Relaxed structures: Tl3OAt

Films of Tl3OAt were cut with (10-10) or (11-20) faces. Each has the bulk's composition, and bare surfaces. Indices refer to the conventional cell of the ordered crystal (P63/mmc). The in-plane lattice was held at the bulk's, and all atoms relaxed.

Tl3OAt (P63/mmc), relaxed in r2SCAN+D4:
{"group": "P6_3/mmc", "cell": {"a": 7.324, "c": 6.453}, "sites": [["At", "2d", "1/3", "2/3", 0.75], ["O", "2a", 0, 0, 0], ["Tl", "6h", 0.157, 0.314, 0.25]]}

The (10-10) surface of Tl3OAt (P63/mmc), 12.4 Å film, relaxed in HSE06:
20
Lattice="6.5164 0 0 0 7.435 0 0 0 23.3554" pbc="T T F"
Tl 1.629 3.718 6.557
At 1.629 0 6.678
Tl 4.887 1.996 7.322
Tl 4.887 5.439 7.322
O 3.262 3.718 8.43
O 6.513 3.718 8.43
Tl 1.629 2.005 9.564
Tl 1.629 5.43 9.564
At 4.887 0 10.248
Tl 4.887 3.718 10.33
Tl 1.629 0 13.026
At 1.629 3.718 13.108
Tl 4.887 1.713 13.791
Tl 4.887 5.722 13.791
O 0.004 0 14.925
O 3.255 0 14.925
Tl 1.629 1.721 16.034
Tl 1.629 5.714 16.034
At 4.887 3.718 16.677
Tl 4.887 0 16.799

The (10-10) surface of Tl3OAt (P63/mmc), 12.4 Å film, relaxed in PBEsol:
20
Lattice="6.4023 0 0 0 7.1751 0 0 0 23.3554" pbc="T T F"
Tl 1.601 3.588 6.687
At 1.601 0 6.782
Tl 4.802 1.883 7.478
Tl 4.802 5.292 7.478
O 3.204 3.588 8.573
O 6.4 3.588 8.573
Tl 1.601 1.889 9.669
Tl 1.601 5.286 9.669
At 4.802 0 10.374
Tl 4.802 3.588 10.486
Tl 1.601 0 12.87
At 1.601 3.588 12.981
Tl 4.802 1.698 13.686
Tl 4.802 5.477 13.686
O 0.003 0 14.782
O 3.199 0 14.782
Tl 1.601 1.705 15.878
Tl 1.601 5.47 15.878
At 4.802 3.588 16.573
Tl 4.802 0 16.669

The (10-10) surface of Tl3OAt (P63/mmc), 12.4 Å film, relaxed in r2SCAN:
20
Lattice="6.4869 0 0 0 7.3883 0 0 0 23.3554" pbc="T T F"
Tl 1.622 3.694 6.594
At 1.622 0 6.724
Tl 4.865 1.99 7.346
Tl 4.865 5.398 7.346
O 3.245 3.694 8.471
O 6.486 3.694 8.471
Tl 1.622 1.991 9.608
Tl 1.622 5.397 9.608
At 4.865 0 10.251
Tl 4.865 3.694 10.373
Tl 1.622 0 12.983
At 1.622 3.694 13.105
Tl 4.865 1.703 13.747
Tl 4.865 5.685 13.747
O 0.001 0 14.884
O 3.242 0 14.884
Tl 1.622 1.704 16.01
Tl 1.622 5.684 16.01
At 4.865 3.694 16.631
Tl 4.865 0 16.762

The (10-10) surface of Tl3OAt (P63/mmc), 12.4 Å film, relaxed in r2SCAN+D4:
20
Lattice="6.4547 0 0 0 7.321 0 0 0 23.3554" pbc="T T F"
Tl 1.614 3.66 6.62
At 1.614 0 6.74
Tl 4.841 1.961 7.373
Tl 4.841 5.36 7.373
O 3.228 3.66 8.503
O 6.454 3.66 8.503
Tl 1.614 1.96 9.635
Tl 1.614 5.361 9.635
At 4.841 0 10.281
Tl 4.841 3.66 10.408
Tl 1.614 0 12.947
At 1.614 3.66 13.074
Tl 4.841 1.7 13.72
Tl 4.841 5.621 13.72
O 0.001 0 14.852
O 3.227 0 14.852
Tl 1.614 1.699 15.983
Tl 1.614 5.622 15.983
At 4.841 3.66 16.616
Tl 4.841 0 16.736

The (11-20) surface of Tl3OAt (P63/mmc), 10.8 Å film, relaxed in HSE06:
30
Lattice="6.5164 0 0 0 12.8778 0 0 0 23.6109" pbc="T T F"
Tl 1.629 5.5 6.508
Tl 4.887 7.378 6.508
O 0 6.439 8.134
O 3.258 6.439 8.134
At 1.629 2.435 8.153
Tl 4.887 4.339 8.205
Tl 1.629 8.539 8.205
At 4.887 10.442 8.153
Tl 1.629 5.492 9.916
Tl 4.887 7.386 9.916
Tl 4.887 0.887 10.054
Tl 1.629 11.991 10.054
O 0 0 11.805
O 3.258 0 11.805
Tl 1.629 2.054 11.805
At 4.887 4.141 11.805
At 1.629 8.737 11.805
Tl 4.887 10.824 11.805
Tl 4.887 0.887 13.556
Tl 1.629 11.991 13.556
Tl 1.629 5.492 13.695
Tl 4.887 7.386 13.695
Tl 4.887 4.339 15.406
Tl 1.629 8.539 15.406
At 1.629 2.435 15.458
O 0 6.439 15.476
O 3.258 6.439 15.476
At 4.887 10.442 15.458
Tl 1.629 5.5 17.103
Tl 4.887 7.378 17.103

The (11-20) surface of Tl3OAt (P63/mmc), 10.8 Å film, relaxed in PBEsol:
30
Lattice="6.4023 0 0 0 12.4276 0 0 0 23.6109" pbc="T T F"
Tl 1.601 5.255 6.642
Tl 4.802 7.173 6.642
At 1.601 2.257 8.248
At 4.802 10.17 8.248
Tl 4.802 4.152 8.325
O 0 6.214 8.265
O 3.201 6.214 8.265
Tl 1.601 8.275 8.325
Tl 4.802 0.901 10.05
Tl 1.601 5.236 10.026
Tl 4.802 7.191 10.026
Tl 1.601 11.527 10.05
O 0 0 11.805
O 3.201 0 11.805
Tl 1.601 2.005 11.805
At 4.802 4.032 11.805
At 1.601 8.395 11.805
Tl 4.802 10.423 11.805
Tl 4.802 0.901 13.561
Tl 1.601 5.236 13.585
Tl 4.802 7.191 13.585
Tl 1.601 11.527 13.561
Tl 4.802 4.152 15.286
O 0 6.214 15.346
O 3.201 6.214 15.346
Tl 1.601 8.275 15.286
At 1.601 2.257 15.363
At 4.802 10.17 15.363
Tl 1.601 5.255 16.969
Tl 4.802 7.173 16.969

The (11-20) surface of Tl3OAt (P63/mmc), 10.8 Å film, relaxed in r2SCAN:
30
Lattice="6.4869 0 0 0 12.7969 0 0 0 23.6109" pbc="T T F"
Tl 1.622 5.46 6.543
Tl 4.865 7.337 6.543
At 1.622 2.388 8.163
Tl 4.865 4.312 8.225
O 0 6.398 8.177
O 3.243 6.398 8.177
Tl 1.622 8.485 8.225
At 4.865 10.409 8.163
Tl 1.622 5.439 9.946
Tl 4.865 7.358 9.946
Tl 4.865 0.892 10.049
Tl 1.622 11.905 10.049
O 0 0 11.805
O 3.243 0 11.805
Tl 1.622 2.037 11.805
At 4.865 4.122 11.805
At 1.622 8.674 11.805
Tl 4.865 10.76 11.805
Tl 4.865 0.892 13.562
Tl 1.622 11.905 13.562
Tl 1.622 5.439 13.664
Tl 4.865 7.358 13.664
At 1.622 2.388 15.448
Tl 4.865 4.312 15.386
O 0 6.398 15.434
O 3.243 6.398 15.434
Tl 1.622 8.485 15.386
At 4.865 10.409 15.448
Tl 1.622 5.46 17.068
Tl 4.865 7.337 17.068

The (11-20) surface of Tl3OAt (P63/mmc), 10.8 Å film, relaxed in r2SCAN+D4:
30
Lattice="6.4547 0 0 0 12.6803 0 0 0 23.6109" pbc="T T F"
Tl 1.614 5.4 6.56
Tl 4.841 7.281 6.56
At 1.614 2.329 8.169
Tl 4.841 4.256 8.24
O 0 6.34 8.196
O 3.227 6.34 8.196
Tl 1.614 8.424 8.24
At 4.841 10.351 8.169
Tl 4.841 0.899 10.047
Tl 1.614 5.373 9.962
Tl 4.841 7.307 9.962
Tl 1.614 11.782 10.047
O 0 0 11.805
O 3.227 0 11.805
Tl 1.614 2.025 11.805
At 4.841 4.105 11.805
At 1.614 8.575 11.805
Tl 4.841 10.655 11.805
Tl 4.841 0.899 13.564
Tl 1.614 5.373 13.649
Tl 4.841 7.307 13.649
Tl 1.614 11.782 13.564
At 1.614 2.329 15.442
Tl 4.841 4.256 15.37
O 0 6.34 15.415
O 3.227 6.34 15.415
Tl 1.614 8.424 15.37
At 4.841 10.351 15.442
Tl 1.614 5.4 17.051
Tl 4.841 7.281 17.051
